Relaxed crystal structures

Li2NiRhO4 (P2/m), relaxed in r2SCAN:
{"group": "P2/m", "cell": {"a": 5.029, "b": 2.933, "c": 5.161, "beta": 110.36}, "sites": [["Li", "1a", 0, 0, 0], ["Li", "1f", 0, 0.5, 0.5], ["Ni", "1e", 0.5, 0.5, 0], ["Rh", "1g", 0.5, 0, 0.5], ["O", "2m", 0.2861, 0, 0.7631], ["O", "2n", 0.257, 0.5, 0.2588]]}

LiNi3O4 (Immm), relaxed in r2SCAN:
{"group": "Immm", "cell": {"a": 5.81, "b": 5.818, "c": 8.232}, "sites": [["Ni", "2a", 0, 0, 0], ["Ni", "2b", 0, 0.5, 0.5], ["Li", "2c", 0.5, 0.5, 0], ["Li", "2d", 0.5, 0, 0.5], ["Ni", "8k", 0.25, 0.25, 0.25], ["O", "4i", 0, 0, 0.229], ["O", "4j", 0.5, 0, 0.2549], ["O", "8n", 0.2639, 0.2279, 0]]}

Li3Ni2O5 (C2/m), relaxed in r2SCAN:
{"group": "C2/m", "cell": {"a": 4.986, "b": 13.875, "c": 4.996, "beta": 111.03}, "sites": [["Li", "2a", 0, 0, 0], ["Li", "2d", 0, 0.5, 0.5], ["Li", "4g", 0, 0.1975, 0], ["Li", "4g", 0, 0.4021, 0], ["Ni", "4h", 0, 0.0996, 0.5], ["Ni", "4h", 0, 0.3006, 0.5], ["O", "4i", 0.2169, 0, 0.7308], ["O", "8j", 0.2261, 0.1983, 0.7261], ["O", "8j", 0.2456, 0.1058, 0.2851]]}

LiNiO2 (C2/c), relaxed in r2SCAN:
{"group": "C2/c", "cell": {"a": 9.984, "b": 5.785, "c": 4.928, "beta": 109.62}, "sites": [["Li", "8f", 0.2502, 0.3688, 0.2362], ["Ni", "4e", 0, 0.122, 0.25], ["Ni", "4e", 0, 0.6213, 0.25], ["O", "8f", 0.8878, 0.1458, 0.5208], ["O", "8f", 0.8902, 0.6119, 0.4967]]}
